Relaxed structures from a DFT study of an O vacancy holding one H in amorphous In-Ga-Zn oxide (In:Ga:Zn = 2:3:1)

They can include metastable forms and reference structures, such as a clean host or a free molecule. Learned potentials proposed many of the starting structures, and made any amorphous part.

A periodic cell (Ga36In24O102Zn12), relaxed in r2SCAN:
174
Lattice="12.9819 0 0 0 12.9819 0 0 0 12.9819" pbc="T T T"
O 0.328 9.42 0.133
O 10.506 10.834 0.11
Ga 2.882 3.139 0.589
O 6.987 3.889 0.667
Ga 8.457 4.971 0.739
O 3.554 9.01 0.743
O 7.276 11.06 0.685
O 1.968 11.794 0.726
O 9.925 3.857 0.903
In 1.093 0.688 1.031
O 12.857 2.302 1.041
Ga 0.373 6.005 0.981
O 6.576 7.902 1.035
O 1.743 4.553 1.144
Ga 8.92 10.506 1.112
In 6.817 0.05 1.215
O 11.771 7.18 1.151
In 11.472 9.21 1.244
Ga 3.212 5.737 1.395
O 9.334 8.732 1.351
O 4.223 4.101 1.517
Zn 1.705 9.013 1.533
In 3.846 11.023 1.469
O 10.421 0.871 1.769
Ga 4.936 8.251 1.798
O 2.786 1.769 1.945
O 1.657 7.108 1.864
O 4.922 12.651 2.117
Ga 5.872 3.835 2.169
Ga 7.989 7.789 2.203
Ga 9.937 2.608 2.265
O 8.645 6.01 2.314
Ga 12.944 3.331 2.475
O 12.549 5.128 2.467
O 4.304 6.724 2.528
In 10.792 6.218 2.695
O 9.714 11.054 2.722
O 5.057 9.752 2.836
O 8.044 0.334 2.933
Ga 4.208 1.16 2.904
O 12.653 9.868 2.925
O 5.771 2.174 3.069
O 2.501 10.301 3.097
O 0.807 12.959 3.121
Ga 9.831 12.808 3.198
O 8.394 3.046 3.259
O 11.287 3.018 3.449
O 6.306 5.005 3.497
Ga 0.933 11.168 3.494
Zn 1.66 7.139 3.819
O 7.943 8.569 3.833
O 0.98 2.885 3.984
O 10.746 7.892 3.973
Ga 7.259 1.55 4.073
Ga 8.052 4.713 4.086
Zn 9.388 9.803 4.16
O 2.468 5.436 4.26
Ga 1.53 1.171 4.362
Ga 4.026 9.752 4.401
O 9.876 5.287 4.522
In 4.469 6.119 4.519
O 3.401 0.933 4.567
Ga 12.12 9.035 4.578
O 3.26 8.083 4.785
O 10.529 0.084 4.89
O 6.29 0.141 4.991
Ga 11.21 4.028 4.983
Ga 1.345 4.324 5.123
O 0.472 7.952 5.132
O 6.004 7.298 5.331
O 0.568 11.014 5.313
O 10.875 10.136 5.396
Zn 9.851 7.051 5.517
Ga 7.021 8.818 5.467
O 5.553 10.02 5.516
O 12.647 5.012 5.602
O 7.957 2.063 5.745
Zn 11.935 11.993 5.75
O 8.122 10.363 5.816
O 7.543 4.75 5.909
O 0.894 0.596 6.005
O 3.065 10.618 6.053
Ga 7.158 11.945 6.148
In 4.734 0.771 6.268
O 10.867 2.907 6.343
O 4.784 5.221 6.404
In 2.039 8.599 6.424
In 9.685 1.18 6.529
Ga 1.804 11.966 6.523
O 2.097 3.537 6.571
Ga 6.53 6.136 6.615
O 8.289 7.592 6.607
Ga 7.056 3.23 6.861
O 10.857 7.222 7.2
In 9.778 10.676 7.198
O 8.663 12.482 7.18
O 5.487 2.396 7.352
O 1.77 6.429 7.357
O 5.789 12.167 7.401
O 3.075 0.328 7.455
In 12.647 6.252 7.489
In 4.728 10.225 7.462
In 1.576 1.908 7.728
In 3.264 4.921 7.742
O 11.641 11.429 7.684
O 3.639 8.446 8.015
O 0.697 8.921 8.014
Ga 11.417 3.08 8.1
Ga 9.327 7.609 8.189
O 6.351 9.152 8.301
O 1.36 11.675 8.316
O 7.846 3.665 8.445
O 6.46 6.217 8.393
O 12.625 1.775 8.45
O 10.019 1.895 8.555
Ga 12.944 10.506 8.625
O 12.023 4.653 8.72
O 9.425 9.414 8.855
O 3.067 3.249 9.015
Zn 4.923 2.539 9.244
In 2.085 7.601 9.194
O 4.111 11.178 9.242
In 5.266 7.638 9.32
Ga 2.772 12.611 9.281
Zn 5.764 12.551 9.306
Ga 8.657 2.448 9.562
Zn 7.528 9.774 9.594
O 3.658 6.108 9.684
O 9.051 6.567 9.671
O 0.186 6.77 9.681
O 1.716 1.149 9.836
In 7.406 5.161 9.919
O 4.407 0.763 10.033
O 7.387 1.227 10.119
O 12.479 10.207 10.444
O 6.946 11.513 10.426
O 5.741 3.808 10.548
In 12.683 1.46 10.559
Ga 12.811 5.135 10.623
Ga 2.309 2.811 10.714
O 0.561 3.447 10.839
O 9.839 12.072 10.803
O 2.21 8.887 10.925
Ga 3.686 10.36 10.866
O 6.074 6.424 11.032
O 4.961 8.986 11.039
In 10.166 10.031 10.975
O 2.434 11.793 11.003
Ga 8.167 12.764 10.992
O 8.544 3.584 11.07
Ga 4.486 5.224 11.255
Ga 10.015 6.581 11.277
O 10.808 1.783 11.373
O 11.119 5.141 11.38
In 0.037 8.137 11.391
O 8.023 9.222 11.423
O 10.906 8.164 11.485
O 3.408 3.802 11.816
In 6.835 2.561 11.938
Zn 10.408 3.494 12.016
Zn 6.397 10.355 12.034
In 0.738 11.18 12.014
In 3.933 0.296 12.061
O 0.566 6.238 12.141
Zn 3.528 7.968 12.078
Zn 7.165 7.587 12.152
O 12.681 12.965 12.24
O 2.361 1.633 12.393
O 8.607 6.23 12.418
O 4.636 11.301 12.377
In 10.564 0.145 12.692
O 8.33 0.597 12.681
O 3.903 6.281 12.72
O 5.595 1.268 12.934

A periodic cell (Ga36HIn24O101Zn12, charge +1), relaxed in r2SCAN:
174
Lattice="12.9819 0 0 0 12.9819 0 0 0 12.9819" pbc="T T T"
O 10.441 10.832 0.113
O 0.337 9.487 0.178
Ga 2.872 3.134 0.528
O 6.963 3.878 0.636
O 2.199 11.892 0.627
Ga 8.417 4.98 0.75
O 3.585 8.991 0.722
O 7.25 11.083 0.67
O 9.921 3.912 0.918
O 12.96 2.275 0.979
Ga 0.322 6.11 0.955
O 6.577 7.888 1.028
O 1.675 4.495 1.135
Ga 8.867 10.495 1.139
In 6.797 0.081 1.194
O 11.748 7.26 1.168
In 1.143 0.569 1.264
In 11.455 9.286 1.284
Ga 3.16 5.726 1.397
O 9.314 8.732 1.365
O 4.177 4.099 1.506
Zn 1.75 9.011 1.507
In 3.938 10.987 1.463
O 10.421 0.885 1.768
O 2.873 1.712 1.823
Ga 4.94 8.219 1.789
O 1.662 7.104 1.853
Ga 5.84 3.837 2.135
Ga 7.969 7.804 2.224
O 4.964 12.621 2.164
Ga 9.979 2.635 2.257
O 8.608 6.018 2.33
Ga 0.086 3.435 2.362
O 12.527 5.18 2.402
O 4.293 6.702 2.504
In 10.755 6.233 2.671
O 9.719 11.053 2.723
O 5.064 9.714 2.842
O 8.039 0.324 2.911
Ga 4.242 1.149 2.898
O 5.795 2.171 3.03
O 12.608 9.885 2.995
O 2.488 10.282 3.061
O 8.427 3.042 3.245
Ga 9.823 12.816 3.188
O 0.841 12.913 3.235
O 11.391 3.028 3.378
O 6.295 4.987 3.472
Ga 0.941 11.097 3.591
Zn 1.661 7.169 3.823
O 7.917 8.617 3.836
O 1.059 2.899 3.886
O 10.694 7.868 3.99
Ga 7.287 1.559 4.053
Ga 8.051 4.709 4.053
O 2.471 5.452 4.196
Zn 9.363 9.834 4.187
Ga 1.55 1.207 4.421
Ga 4.036 9.743 4.406
O 9.894 5.25 4.492
In 4.481 6.117 4.491
O 3.416 0.976 4.555
Ga 12.06 8.982 4.603
O 3.243 8.093 4.789
O 10.529 0.083 4.881
Ga 11.241 3.996 4.938
O 6.315 0.169 4.996
Ga 1.361 4.34 5.066
O 0.458 7.955 5.143
O 6.005 7.313 5.306
O 10.854 10.117 5.431
O 0.57 11.036 5.392
Zn 9.819 6.987 5.524
Ga 7.006 8.841 5.478
O 5.541 10.034 5.519
O 12.664 5.001 5.564
O 8.005 2.078 5.721
Zn 11.883 11.94 5.739
O 7.554 4.77 5.876
O 8.11 10.386 5.85
O 0.899 0.659 6.046
O 3.062 10.646 6.039
Ga 7.171 11.986 6.175
In 4.758 0.791 6.261
O 10.912 2.911 6.344
O 4.798 5.228 6.362
In 2.022 8.643 6.428
In 9.719 1.198 6.53
O 2.122 3.581 6.52
Ga 1.813 12 6.547
Ga 6.547 6.156 6.593
O 8.274 7.577 6.614
Ga 7.102 3.245 6.834
O 10.847 7.194 7.191
In 9.759 10.695 7.234
O 8.677 12.525 7.201
O 5.542 2.405 7.336
O 3.094 0.363 7.439
O 1.762 6.469 7.351
O 5.788 12.188 7.411
In 12.652 6.252 7.453
In 4.717 10.25 7.465
In 1.629 1.971 7.688
In 3.283 4.991 7.701
O 11.617 11.469 7.697
O 3.626 8.464 8.009
O 0.701 8.988 8.028
H 12.763 2.004 8.1
Ga 11.553 3.051 8.091
Ga 9.328 7.609 8.188
O 6.339 9.141 8.268
O 1.338 11.742 8.321
O 7.949 3.673 8.394
O 6.427 6.18 8.376
O 10.187 1.879 8.607
Ga 12.934 10.568 8.643
O 12.107 4.639 8.718
O 3.142 3.289 8.922
O 9.411 9.413 8.865
Zn 4.98 2.531 9.213
In 2.069 7.643 9.194
O 4.062 11.221 9.222
In 5.256 7.629 9.297
Zn 5.678 12.564 9.327
Ga 2.712 12.708 9.288
Ga 8.722 2.441 9.506
Zn 7.495 9.77 9.573
O 1.583 1.275 9.72
O 3.634 6.115 9.678
O 9.039 6.574 9.673
O 0.153 6.845 9.663
In 7.413 5.148 9.892
O 7.408 1.246 10.04
O 4.328 0.807 10.072
O 6.917 11.521 10.387
O 5.769 3.804 10.512
O 12.473 10.264 10.471
Ga 2.369 2.841 10.562
Ga 12.799 5.232 10.602
Ga 3.664 10.379 10.834
O 9.805 12.093 10.826
O 0.674 3.615 10.862
O 2.198 8.933 10.935
Ga 8.125 12.777 10.946
O 8.548 3.552 11.032
O 6.062 6.41 11.025
O 4.933 8.98 10.989
In 10.112 10.042 10.989
O 2.394 11.852 10.971
Ga 4.489 5.214 11.239
Ga 10.003 6.606 11.28
O 11.117 5.165 11.369
In 0.019 8.226 11.381
O 7.989 9.227 11.409
O 10.89 8.19 11.475
O 10.944 1.832 11.596
In 12.978 1.866 11.773
O 3.475 3.708 11.774
In 6.812 2.525 11.908
Zn 10.299 3.554 11.995
Zn 3.543 7.958 12.049
Zn 6.383 10.368 12.006
In 0.752 11.216 12.026
In 3.801 0.265 12.126
O 0.549 6.329 12.133
Zn 7.154 7.579 12.14
O 2.156 1.656 12.316
O 4.631 11.283 12.328
O 8.598 6.223 12.415
O 8.26 0.65 12.632
O 12.667 12.873 12.64
In 10.488 0.098 12.714
O 3.814 6.239 12.687
O 5.513 1.256 12.906

A periodic cell (Ga36HIn24O101Zn12, charge +1), relaxed in HSE06:
174
Lattice="12.9819 0 0 0 12.9819 0 0 0 12.9819" pbc="T T T"
O 10.442 10.828 0.123
O 0.323 9.479 0.156
Ga 2.873 3.14 0.527
O 6.976 3.879 0.638
O 3.603 8.999 0.724
O 7.254 11.082 0.665
O 2.134 11.81 0.669
Ga 8.425 4.985 0.755
O 9.909 3.897 0.91
O 0.026 2.261 1.001
Ga 0.324 6.123 0.964
O 6.582 7.888 1.045
O 1.692 4.508 1.134
Ga 8.868 10.498 1.144
In 6.806 0.071 1.18
O 11.757 7.277 1.204
In 1.183 0.551 1.258
In 11.462 9.292 1.28
Ga 3.171 5.73 1.383
O 9.324 8.745 1.383
O 4.191 4.104 1.489
Zn 1.755 9.025 1.479
In 3.924 10.997 1.465
O 10.419 0.89 1.77
O 2.891 1.712 1.815
O 1.667 7.116 1.847
Ga 4.946 8.23 1.802
Ga 5.847 3.842 2.132
O 4.961 12.633 2.133
Ga 7.983 7.803 2.228
Ga 9.976 2.637 2.257
O 8.635 6.025 2.325
Ga 0.083 3.428 2.376
O 12.509 5.165 2.372
O 4.289 6.709 2.505
In 10.765 6.24 2.688
O 9.686 11.07 2.731
O 5.045 9.729 2.845
O 8.032 0.34 2.895
Ga 4.257 1.154 2.892
O 5.796 2.183 3.038
O 12.579 9.921 2.992
O 2.481 10.269 3.071
Ga 9.813 12.827 3.184
O 0.877 12.92 3.229
O 8.435 3.04 3.255
O 11.389 3.034 3.377
O 6.31 4.993 3.458
Ga 0.942 11.103 3.581
Zn 1.681 7.181 3.818
O 7.917 8.614 3.838
O 1.065 2.905 3.892
Ga 7.285 1.557 4.049
O 10.706 7.851 4.01
Ga 8.05 4.699 4.061
O 2.469 5.46 4.216
Zn 9.342 9.852 4.193
Ga 1.571 1.213 4.413
Ga 4.027 9.739 4.414
O 3.437 0.989 4.548
O 9.888 5.241 4.498
In 4.473 6.129 4.492
Ga 12.054 8.993 4.588
O 3.252 8.089 4.806
O 10.518 0.085 4.877
Ga 11.236 3.991 4.943
O 6.325 0.166 5.004
Ga 1.356 4.346 5.072
O 0.477 8.003 5.115
O 6.017 7.291 5.298
O 10.842 10.106 5.436
O 0.567 11.068 5.379
Zn 9.832 6.977 5.543
Ga 7.006 8.825 5.479
O 5.53 10.004 5.531
O 12.656 4.999 5.563
O 8.008 2.07 5.719
Zn 11.863 11.919 5.737
O 7.525 4.754 5.875
O 8.101 10.379 5.861
O 0.935 0.678 6.042
O 3.052 10.638 6.044
Ga 7.176 11.98 6.179
In 4.763 0.776 6.256
O 10.922 2.894 6.342
O 4.767 5.244 6.364
In 2.016 8.641 6.429
In 9.717 1.196 6.521
O 2.094 3.601 6.542
Ga 1.81 12.003 6.544
Ga 6.519 6.136 6.594
O 8.28 7.579 6.617
Ga 7.098 3.227 6.829
O 10.85 7.16 7.219
In 9.753 10.686 7.237
O 8.69 12.516 7.184
O 5.541 2.388 7.32
O 3.105 0.355 7.431
O 1.739 6.476 7.36
O 5.786 12.17 7.401
In 12.644 6.216 7.479
In 4.707 10.238 7.465
In 1.647 1.966 7.675
In 3.26 5.01 7.7
O 11.608 11.445 7.695
O 3.617 8.46 8.009
O 0.719 9.004 8.034
H 12.767 1.96 8.1
Ga 11.57 3.023 8.087
Ga 9.324 7.605 8.189
O 6.313 9.144 8.294
O 1.325 11.76 8.316
O 7.918 3.668 8.396
O 6.412 6.191 8.372
O 10.171 1.892 8.594
Ga 12.935 10.573 8.647
O 12.134 4.604 8.722
O 3.147 3.317 8.923
O 9.401 9.409 8.859
Zn 4.973 2.543 9.199
In 2.061 7.657 9.191
O 4.046 11.217 9.219
In 5.244 7.633 9.302
Zn 5.675 12.538 9.317
Ga 2.707 12.705 9.281
Ga 8.715 2.451 9.5
Zn 7.494 9.773 9.577
O 1.614 1.289 9.694
O 3.628 6.13 9.674
O 9.02 6.568 9.669
O 0.166 6.833 9.672
In 7.392 5.154 9.877
O 4.345 0.805 10.05
O 7.43 1.251 10.063
O 6.924 11.53 10.393
Ga 2.361 2.848 10.549
O 5.766 3.809 10.516
O 12.488 10.261 10.473
Ga 12.8 5.227 10.618
Ga 3.65 10.387 10.836
O 9.807 12.071 10.84
O 0.672 3.607 10.889
O 2.203 8.928 10.932
O 8.539 3.563 11.02
O 6.055 6.414 11.015
O 4.933 9.001 10.991
In 10.093 10.029 11.007
O 2.391 11.864 10.98
Ga 8.137 12.777 10.956
Ga 4.476 5.215 11.227
O 11.105 5.159 11.344
Ga 9.994 6.598 11.266
In 0.01 8.226 11.373
O 10.886 8.183 11.445
O 7.989 9.227 11.411
O 10.964 1.832 11.621
In 0.002 1.883 11.829
O 3.466 3.702 11.766
In 6.822 2.545 11.902
Zn 10.286 3.551 11.988
Zn 3.56 7.97 12.05
Zn 6.373 10.381 12.004
In 0.745 11.219 12.025
In 3.845 0.292 12.078
O 0.514 6.334 12.141
Zn 7.154 7.572 12.148
O 2.179 1.633 12.318
O 4.609 11.308 12.331
O 8.605 6.226 12.421
O 8.286 0.625 12.642
O 12.675 12.879 12.639
In 10.499 0.095 12.713
O 3.808 6.239 12.672
O 5.553 1.249 12.879

A periodic cell (Ga36In24O102Zn12), relaxed in HSE06:
174
Lattice="12.9819 0 0 0 12.9819 0 0 0 12.9819" pbc="T T T"
O 0.327 9.432 0.124
O 10.505 10.825 0.114
Ga 2.888 3.154 0.59
O 6.996 3.89 0.666
Ga 8.463 4.975 0.738
O 3.582 9.022 0.742
O 7.266 11.042 0.698
O 1.97 11.796 0.72
O 9.911 3.842 0.895
In 1.131 0.69 1.037
Ga 0.383 6.018 0.989
O 12.903 2.294 1.053
O 1.767 4.58 1.134
O 6.586 7.901 1.053
Ga 8.918 10.506 1.109
In 6.833 0.033 1.203
O 11.789 7.205 1.185
In 11.479 9.222 1.246
Ga 3.233 5.748 1.379
O 9.346 8.743 1.372
O 4.242 4.111 1.503
Zn 1.724 9.019 1.508
In 3.84 11.034 1.471
O 10.426 0.878 1.771
Ga 4.949 8.266 1.811
O 2.807 1.785 1.944
O 1.663 7.121 1.864
O 4.922 12.666 2.088
Ga 5.882 3.841 2.169
Ga 8.006 7.789 2.212
Ga 9.93 2.61 2.264
O 8.674 6.018 2.3
O 12.532 5.114 2.435
Ga 12.933 3.321 2.485
O 4.302 6.738 2.53
In 10.799 6.221 2.698
O 9.681 11.071 2.723
O 5.034 9.77 2.844
O 8.039 0.347 2.919
Ga 4.223 1.167 2.901
O 12.607 9.908 2.934
O 5.773 2.187 3.079
O 2.481 10.291 3.08
O 0.848 12.962 3.119
Ga 9.824 12.818 3.188
O 8.396 3.043 3.266
O 11.28 3.026 3.448
O 6.323 5.014 3.486
Ga 0.927 11.17 3.492
Zn 1.662 7.145 3.818
O 7.936 8.563 3.842
O 0.984 2.889 3.986
O 10.751 7.864 3.984
Ga 7.258 1.546 4.07
Ga 8.047 4.698 4.101
Zn 9.348 9.835 4.167
O 2.457 5.443 4.282
Ga 1.55 1.179 4.361
Ga 4.022 9.747 4.412
O 9.86 5.274 4.53
In 4.446 6.138 4.518
O 3.422 0.945 4.564
Ga 12.096 9.031 4.561
O 3.256 8.085 4.799
O 10.519 0.077 4.883
O 6.299 0.143 5.003
Ga 11.199 4.023 4.988
Ga 1.332 4.325 5.129
O 0.483 7.998 5.11
O 6.011 7.263 5.333
O 0.567 11.048 5.309
O 10.853 10.115 5.402
Zn 9.859 7.042 5.529
Ga 7.028 8.787 5.489
O 5.542 9.971 5.533
O 12.633 5.014 5.596
O 7.975 2.048 5.74
Zn 11.899 11.947 5.74
O 8.107 10.365 5.825
O 7.504 4.72 5.915
O 0.934 0.623 6.007
O 3.059 10.621 6.048
Ga 7.165 11.95 6.159
In 4.732 0.755 6.267
O 10.889 2.886 6.339
O 4.724 5.222 6.4
In 2.027 8.606 6.424
In 9.695 1.173 6.523
Ga 1.798 11.976 6.521
O 2.046 3.555 6.603
Ga 6.459 6.077 6.614
O 8.309 7.622 6.605
Ga 7.07 3.192 6.867
O 10.862 7.194 7.22
In 9.763 10.664 7.205
O 8.678 12.478 7.171
O 5.497 2.37 7.34
O 1.744 6.439 7.367
O 5.786 12.152 7.393
O 3.083 0.333 7.463
In 12.637 6.221 7.511
In 4.721 10.213 7.46
In 1.574 1.9 7.732
In 3.221 4.931 7.75
O 11.626 11.4 7.679
O 3.628 8.444 8.01
O 0.716 8.943 8.022
Ga 11.427 3.063 8.098
Ga 9.327 7.607 8.186
O 6.33 9.152 8.323
O 1.346 11.698 8.31
O 6.445 6.22 8.382
O 12.635 1.772 8.476
O 10.008 1.91 8.54
O 7.828 3.651 8.453
Ga 12.944 10.515 8.63
O 12.028 4.633 8.723
O 9.417 9.409 8.854
O 3.072 3.26 9.014
Zn 4.918 2.535 9.228
In 2.075 7.617 9.189
O 4.096 11.175 9.231
In 5.255 7.638 9.315
Zn 5.75 12.519 9.305
Ga 2.764 12.613 9.281
Ga 8.661 2.453 9.569
Zn 7.527 9.77 9.6
O 3.649 6.12 9.675
O 9.038 6.56 9.662
O 0.197 6.765 9.691
O 1.725 1.16 9.841
In 7.394 5.165 9.898
O 4.415 0.758 10.031
O 7.416 1.236 10.158
O 12.49 10.206 10.448
O 6.955 11.518 10.426
O 5.736 3.815 10.538
In 12.698 1.472 10.575
Ga 12.814 5.139 10.641
Ga 2.318 2.816 10.713
O 0.573 3.453 10.845
O 9.847 12.048 10.799
O 2.212 8.877 10.923
Ga 3.679 10.364 10.859
O 6.073 6.427 11.015
O 4.958 8.998 11.026
In 10.162 10.021 10.983
O 2.426 11.786 10.993
Ga 8.184 12.755 10.999
O 8.534 3.596 11.065
Ga 4.478 5.233 11.239
Ga 10.009 6.574 11.262
O 10.824 1.779 11.376
O 11.112 5.137 11.363
In 0.034 8.143 11.39
O 8.023 9.222 11.428
O 10.907 8.156 11.454
O 3.412 3.807 11.81
In 6.821 2.593 11.924
Zn 10.399 3.492 12.01
Zn 6.394 10.368 12.032
In 0.738 11.19 12.012
In 3.962 0.304 12.05
O 0.537 6.25 12.15
Zn 3.55 7.983 12.076
Zn 7.167 7.579 12.159
O 12.686 12.966 12.236
O 2.4 1.631 12.397
O 8.615 6.231 12.417
O 4.621 11.312 12.369
In 10.575 0.138 12.687
O 8.377 0.522 12.703
O 3.909 6.287 12.704
O 5.646 1.247 12.903

A periodic cell (Ga36HIn24O101Zn12, net moment 1 μB), relaxed in r2SCAN:
174
Lattice="12.9819 0 0 0 12.9819 0 0 0 12.9819" pbc="T T T"
O 10.432 10.793 0.059
O 0.329 9.476 0.212
Ga 2.871 3.146 0.528
O 6.971 3.855 0.636
O 7.199 11.043 0.634
O 2.188 11.901 0.622
Ga 8.413 4.972 0.746
O 3.562 8.991 0.732
O 12.963 2.284 0.961
O 9.928 3.92 0.951
Ga 0.342 6.084 0.969
O 6.574 7.888 1.03
Ga 8.826 10.421 1.022
In 6.774 0.05 1.146
O 1.703 4.528 1.113
O 11.764 7.252 1.162
In 1.139 0.586 1.25
O 9.297 8.673 1.309
In 11.426 9.279 1.31
Ga 3.178 5.729 1.388
O 4.192 4.099 1.506
In 3.909 10.988 1.465
Zn 1.725 9.011 1.552
O 10.384 0.893 1.71
O 2.88 1.719 1.814
Ga 4.94 8.234 1.783
O 1.658 7.104 1.876
Ga 5.852 3.826 2.144
O 4.942 12.626 2.133
Ga 7.964 7.796 2.239
Ga 9.951 2.617 2.276
O 8.6 6.011 2.321
Ga 0.01 3.389 2.387
O 12.515 5.149 2.393
O 4.302 6.71 2.491
O 9.657 11.002 2.606
In 10.749 6.225 2.651
O 7.976 0.322 2.845
O 5.039 9.727 2.839
Ga 4.258 1.159 2.889
O 12.593 9.905 2.997
O 5.799 2.178 3.056
O 2.457 10.295 3.085
Ga 9.751 12.769 3.075
O 0.865 12.927 3.22
O 8.409 3.032 3.264
O 11.355 3.016 3.416
O 6.298 4.998 3.465
Ga 0.902 11.122 3.622
Zn 1.607 7.153 3.841
O 7.917 8.621 3.844
O 1.051 2.894 3.87
O 10.731 7.863 3.958
Ga 7.311 1.532 4.072
Ga 8.042 4.705 4.063
O 2.457 5.45 4.187
Zn 9.29 9.938 4.18
Ga 1.579 1.216 4.402
Ga 4.002 9.732 4.4
O 3.435 0.981 4.543
O 9.872 5.276 4.484
In 4.457 6.135 4.476
Ga 12.035 9.029 4.617
O 10.396 12.967 4.732
O 3.227 8.07 4.775
O 6.3 0.195 5.026
Ga 11.212 4.03 4.966
Ga 1.362 4.324 5.06
O 0.442 7.991 5.158
O 6.054 7.233 5.301
O 10.793 10.133 5.41
O 0.488 11.071 5.412
O 12.676 5.016 5.542
Zn 9.836 7.046 5.497
Ga 7.01 8.803 5.511
O 5.488 9.928 5.53
O 8.127 1.964 5.745
O 8.047 10.428 5.832
O 7.532 4.677 5.885
Zn 11.825 12.034 5.887
O 0.932 0.666 6.012
O 3.023 10.637 6.042
Ga 7.2 12.07 6.231
In 4.713 0.812 6.286
O 4.727 5.202 6.341
O 10.819 3.049 6.416
In 2.039 8.611 6.436
In 9.908 1.089 6.535
O 2.135 3.529 6.493
Ga 6.456 6.015 6.578
O 8.327 7.658 6.593
Ga 1.775 11.995 6.552
H 11.592 0.435 6.906
Ga 7.238 3.118 6.862
O 10.852 7.144 7.199
In 9.699 10.637 7.23
O 5.609 2.381 7.35
O 1.773 6.442 7.348
O 8.677 12.505 7.288
O 5.745 12.187 7.403
O 3.032 0.4 7.468
In 12.669 6.245 7.452
In 4.708 10.236 7.457
In 1.416 1.984 7.689
In 3.245 4.936 7.706
O 11.569 11.17 7.806
O 3.644 8.431 8.011
Ga 11.649 3.03 8.073
O 0.766 8.927 8.062
Ga 9.328 7.583 8.182
O 6.337 9.139 8.269
O 1.286 11.734 8.324
O 8.031 3.644 8.416
O 6.457 6.164 8.353
O 10.341 1.902 8.727
O 12.253 4.599 8.729
Ga 12.962 10.467 8.691
O 3.132 3.253 8.932
O 9.375 9.366 8.892
Zn 4.981 2.523 9.2
In 2.094 7.606 9.216
O 4.017 11.209 9.203
In 5.276 7.611 9.284
Zn 5.619 12.538 9.321
Ga 2.657 12.72 9.272
Ga 8.843 2.45 9.553
Zn 7.491 9.758 9.582
O 1.462 1.287 9.74
O 3.652 6.088 9.675
O 9.048 6.534 9.661
O 0.169 6.839 9.684
In 7.428 5.118 9.879
O 7.471 1.275 10.029
O 4.283 0.804 10.061
O 6.889 11.525 10.364
O 5.783 3.792 10.502
O 12.504 10.213 10.524
Ga 2.368 2.847 10.571
Ga 12.832 5.226 10.622
Ga 3.631 10.374 10.817
O 9.806 12.076 10.793
O 0.697 3.624 10.936
O 2.208 8.929 10.944
In 10.148 10.026 10.935
Ga 8.128 12.764 10.892
O 6.082 6.405 11.007
O 4.931 8.984 10.974
O 2.362 11.862 10.957
O 8.574 3.565 11.071
Ga 4.511 5.204 11.237
Ga 10.006 6.581 11.268
O 11.134 5.151 11.357
In 0.018 8.205 11.421
O 7.983 9.23 11.423
O 10.888 8.163 11.451
O 10.943 1.827 11.611
In 0 1.808 11.693
O 3.496 3.703 11.777
In 6.842 2.505 11.89
Zn 10.336 3.552 12.04
Zn 6.34 10.35 11.971
In 3.79 0.26 12.118
O 0.572 6.321 12.149
Zn 7.169 7.574 12.142
Zn 3.56 7.965 12.055
In 0.753 11.196 12.055
O 2.162 1.654 12.301
O 4.592 11.275 12.312
O 8.602 6.21 12.408
O 8.251 0.606 12.599
O 12.657 12.86 12.633
In 10.472 0.076 12.683
O 3.847 6.245 12.681
O 5.514 1.247 12.87
